Relaxed surfaces of Y4Te3Cu (Cmcm)

Miller indices refer to the conventional cell with roughly a = 4.2 Å, b = 49.2 Å, c = 4.2 Å. A slab's termination, or an adsorbate's site, needn't be the most stable one. Unless it was free, the lattice is the bulk crystal's, which may come from another functional.

A (010) slab (2 Cu, 6 Te and 8 Y atoms), relaxed in r2SCAN:
16
Lattice="4.1995 0 0 0 4.3156 0 0 0 36.8064" pbc="T T F"
Te 0 1.079 7.574
Y 2.1 3.237 8.332
Y 0 1.079 10.717
Te 2.1 3.237 11.372
Te 0 1.079 13.974
Y 2.1 3.237 14.779
Y 0 1.079 17.093
Cu 2.1 3.237 17.659
Cu 2.1 1.079 19.147
Y 0 3.237 19.713
Y 2.1 1.079 22.027
Te 0 3.237 22.832
Te 2.1 1.079 25.435
Y 0 3.237 26.089
Y 2.1 1.079 28.474
Te 0 3.237 29.233
